Relaxed point defects in LiGaSn (P63mc)

Each is one defect in a periodic cell, named by the atoms that it adds and removes. Nearby atoms may have rearranged, and its site needn't be the most stable one. Unless it was free, the lattice is the bulk crystal's, which may come from another functional.

One interstitial H atom (Ga6HLi6Sn6), relaxed in r2SCAN with the lattice free:
19
Lattice="0 0 7.3631 6.7177 3.8785 0 -6.7177 3.8784 0" pbc="T T T"
Sn -0.001 2.524 0.405
Sn -2.24 6.403 0.462
Sn 2.238 6.403 0.462
Li -0.001 0.112 2.182
Li -2.09 3.73 2.182
Li 2.088 3.73 2.182
Ga -2.24 6.403 3.188
Ga 2.238 6.403 3.188
Ga -0.001 2.524 3.686
Sn -4.349 5.035 4.145
Sn 4.347 5.035 4.145
Sn -0.001 5.26 4.145
H -0.001 2.524 5.455
Li -0.001 0.357 5.725
Li -1.878 3.608 5.725
Li 1.876 3.608 5.725
Ga -4.392 5.06 6.959
Ga 4.391 5.06 6.959
Ga -0.001 5.21 6.959
